Relaxed point defects in InN (P63mc)

Each is one defect in a periodic cell, named by the atoms that it adds and removes. Nearby atoms may have rearranged, and its site needn't be the most stable one. Unless it was free, the lattice is the bulk crystal's, which may come from another functional.

One interstitial N atom (In36N37, net moment 2.1 μB), relaxed in r2SCAN with the lattice free:
73
Lattice="5.3735 9.2634 0.0237 5.3356 -9.2415 0 -0.0257 -0.0148 -11.5131" pbc="T T T"
N 4.876 -7.446 -9.747
N 3.538 -4.12 -9.355
N 7.145 -4.074 -9.359
N 8.878 -1.073 -9.363
N 1.752 -1.026 -9.355
N 3.595 2.075 -9.359
N 7.06 2.075 -9.363
N 5.314 -1.032 -9.341
N 5.354 5.152 -9.331
N 5.745 -6.944 -8.973
In 3.528 -2.063 -8.657
In 7.102 -2.048 -8.645
In 8.635 0.886 -8.577
In 5.328 1.024 -8.645
In 3.573 4.124 -8.641
In 7.124 4.118 -8.632
In 5.344 7.202 -8.632
In 5.357 -4.841 -8.504
In 2.037 0.91 -8.504
N 3.549 -2.051 -6.479
N 7.118 -2.037 -6.468
N 5.346 1.032 -6.468
N 8.91 1.044 -6.455
N 3.567 4.121 -6.463
N 7.135 4.13 -6.459
N 5.359 7.206 -6.459
N 5.333 -5.083 -6.378
N 1.816 1.01 -6.378
In 5.335 -7.181 -5.806
In 5.328 -1.024 -5.764
In 8.908 -1.033 -5.76
In 7.11 2.081 -5.76
In 5.348 5.149 -5.757
In 3.512 -4.09 -5.739
In 7.151 -4.077 -5.727
In 1.764 -1.064 -5.739
In 3.595 2.082 -5.727
N 5.315 -7.192 -3.602
N 3.526 -4.097 -3.576
N 7.133 -4.094 -3.567
N 1.765 -1.048 -3.576
N 5.328 -1.024 -3.586
N 8.901 -1.042 -3.598
N 3.572 2.074 -3.567
N 7.099 2.08 -3.598
N 5.349 5.149 -3.578
In 5.329 -5.107 -2.954
In 1.792 1.019 -2.954
In 8.87 1.021 -2.976
In 3.553 -2.049 -2.869
In 7.112 -2.039 -2.88
In 5.341 1.028 -2.88
In 3.575 4.125 -2.866
In 7.125 4.126 -2.87
In 5.35 7.199 -2.87
N 5.333 -5.116 -0.759
N 1.787 1.027 -0.759
N 8.834 1 -0.81
N 3.549 -2.051 -0.692
N 7.11 -2.051 -0.706
N 5.33 1.033 -0.706
N 3.574 4.125 -0.689
N 7.139 4.126 -0.691
N 5.358 7.211 -0.691
In 5.268 -7.219 -0.398
In 3.552 -4.117 -0.03
In 7.114 -4.108 -0.026
In 1.762 -1.015 -0.03
In 5.334 -1.02 -0.011
In 8.895 -1.022 -0.033
In 3.55 2.065 -0.026
In 7.113 2.065 -0.033
In 5.357 5.154 0.005
